Relaxed surfaces of Bi2Te4O11 (C2/c)

Miller indices refer to the conventional cell with roughly a = 12.7 Å, b = 5.3 Å, c = 16.4 Å, beta = 105.0°. A slab's termination, or an adsorbate's site, needn't be the most stable one. Unless it was free, the lattice is the bulk crystal's, which may come from another functional.

A (101) slab (12 Bi, 66 O and 24 Te atoms), relaxed in r2SCAN:
102
Lattice="5.1278 0 0 0 23.4065 0 0 0 27.5616" pbc="T T F"
Te 1.188 4.087 7.219
Te 1.376 15.79 7.219
O 2.164 5.627 7.271
O 0.399 17.331 7.271
O 2.263 2.88 8.213
O 0.301 14.583 8.213
O 0.403 8.53 8.422
O 2.16 20.234 8.422
O 4.967 4.49 8.494
O 2.725 16.193 8.494
Te 1.454 0.718 8.701
O 4.913 1.535 8.711
Te 1.11 12.421 8.701
O 2.779 13.238 8.711
Bi 3.905 6.702 8.756
Bi 3.787 18.405 8.756
O 1.898 10.77 9.483
O 0.666 22.474 9.483
Bi 3.912 3.055 10.02
O 2.848 8.224 9.998
Te 1.153 9.025 10.022
Bi 3.78 14.759 10.02
O 4.844 19.927 9.998
Te 1.411 20.729 10.022
O 2.762 5.302 10.122
O 4.93 17.005 10.122
O 2.22 1.227 10.328
O 0.344 12.93 10.328
O 0.221 6.651 10.483
O 2.343 18.355 10.483
O 0.648 3.869 11.245
O 1.916 15.573 11.245
Te 1.443 5.544 11.459
Te 1.121 17.247 11.459
Te 4.002 11.309 11.645
Te 3.69 23.012 11.645
O 4.539 1.266 11.811
O 3.153 12.969 11.811
O 2.989 3.978 12.705
O 2.897 10.189 12.733
O 4.703 15.681 12.705
O 4.795 21.893 12.733
O 0.224 11.612 12.94
O 2.34 23.315 12.94
Bi 1.258 2.105 13.041
Bi 1.306 13.809 13.041
Te 3.701 7.97 13.185
Te 3.991 19.673 13.185
O 0.288 8.681 13.259
O 2.275 20.385 13.259
O 4.408 6.204 13.781
O 3.284 17.907 13.781
O 0.288 3.726 14.303
O 2.275 15.429 14.303
Te 3.701 4.437 14.376
Te 3.991 16.141 14.376
Bi 1.258 10.302 14.521
Bi 1.306 22.005 14.521
O 0.224 0.796 14.621
O 2.34 12.499 14.621
O 2.897 2.218 14.829
O 4.795 13.921 14.829
O 2.989 8.43 14.856
O 4.703 20.133 14.856
O 4.539 11.141 15.751
O 3.153 22.844 15.751
Te 4.002 1.099 15.916
Te 3.69 12.802 15.916
Te 1.443 6.863 16.103
Te 1.121 18.567 16.103
O 0.648 8.538 16.317
O 1.916 20.241 16.317
O 0.221 5.756 17.079
O 2.343 17.459 17.079
O 2.22 11.181 17.234
O 0.344 22.884 17.234
O 2.762 7.106 17.44
O 4.93 18.809 17.44
Te 1.153 3.382 17.539
Bi 3.912 9.352 17.541
Te 1.411 15.085 17.539
Bi 3.78 21.055 17.541
O 2.848 4.183 17.563
O 4.844 15.887 17.563
O 1.898 1.637 18.079
O 0.666 13.34 18.079
Bi 3.905 5.706 18.806
Bi 3.787 17.409 18.806
O 4.913 10.872 18.85
Te 1.454 11.689 18.86
O 2.779 22.575 18.85
Te 1.11 23.393 18.86
O 0.403 3.877 19.139
O 4.967 7.917 19.068
O 2.16 15.58 19.139
O 2.725 19.621 19.068
O 2.263 9.527 19.349
O 0.301 21.23 19.349
O 2.164 6.78 20.291
Te 1.188 8.32 20.343
O 0.399 18.483 20.291
Te 1.376 20.024 20.343

A (001) slab (8 Bi, 44 O and 16 Te atoms), relaxed in r2SCAN:
68
Lattice="5.1278 0 0 0 12.6778 0 0 0 30.7931" pbc="T T F"
O 2.687 11.401 7.698
Te 3.691 0.258 7.876
Te 1.548 7.342 8.186
O 2.401 1.399 8.578
O 4.864 7.461 8.56
O 2.128 8.869 9.191
Te 0.946 10.617 9.153
O 4.975 2.69 9.269
Te 3.757 4.101 9.309
O 4.731 12.441 9.415
O 2.141 6.167 9.472
O 4.86 9.789 10.424
Bi 1.275 1.474 10.507
O 2.415 3.447 10.478
O 1.902 11.492 10.477
O 4.542 5.216 10.606
Bi 3.984 7.724 10.719
O 3.198 1.178 12.005
Bi 1.311 4.911 12.033
O 0.652 7.504 12.04
Bi 3.792 11.302 11.965
O 0.289 2.904 12.243
O 2.81 9.248 12.201
O 0.402 0.142 13.087
O 3.053 6.522 13.085
Te 4.033 2.185 13.326
Te 1.466 8.577 13.347
O 2.952 3.775 13.39
O 0.321 10.092 13.36
O 2.834 11.509 14.044
O 0.349 5.196 14.085
Te 3.755 5.672 14.598
Te 1.132 12.007 14.601
O 1.839 1.022 15.397
O 4.472 7.361 15.397
Te 1.132 2.715 16.192
Te 3.755 9.05 16.195
O 2.834 3.212 16.749
O 0.349 9.526 16.708
O 0.321 4.63 17.433
Te 1.466 6.145 17.446
O 2.952 10.947 17.404
Te 4.033 12.537 17.467
O 0.402 1.902 17.706
O 3.053 8.2 17.708
O 0.289 11.817 18.55
O 2.81 5.474 18.592
O 3.198 0.866 18.788
Bi 3.792 3.419 18.828
O 0.652 7.218 18.753
Bi 1.311 9.811 18.76
Bi 3.984 6.998 20.074
O 4.542 9.506 20.187
Bi 1.275 0.57 20.286
O 1.902 3.229 20.316
O 2.415 11.275 20.315
O 4.86 4.933 20.369
O 2.141 8.555 21.321
O 4.731 2.281 21.378
Te 3.757 10.621 21.484
O 4.975 12.032 21.524
Te 0.946 4.105 21.64
O 2.128 5.853 21.602
O 2.401 0.645 22.215
O 4.864 7.26 22.233
Te 1.548 7.38 22.607
Te 3.691 1.786 22.918
O 2.687 3.321 23.095
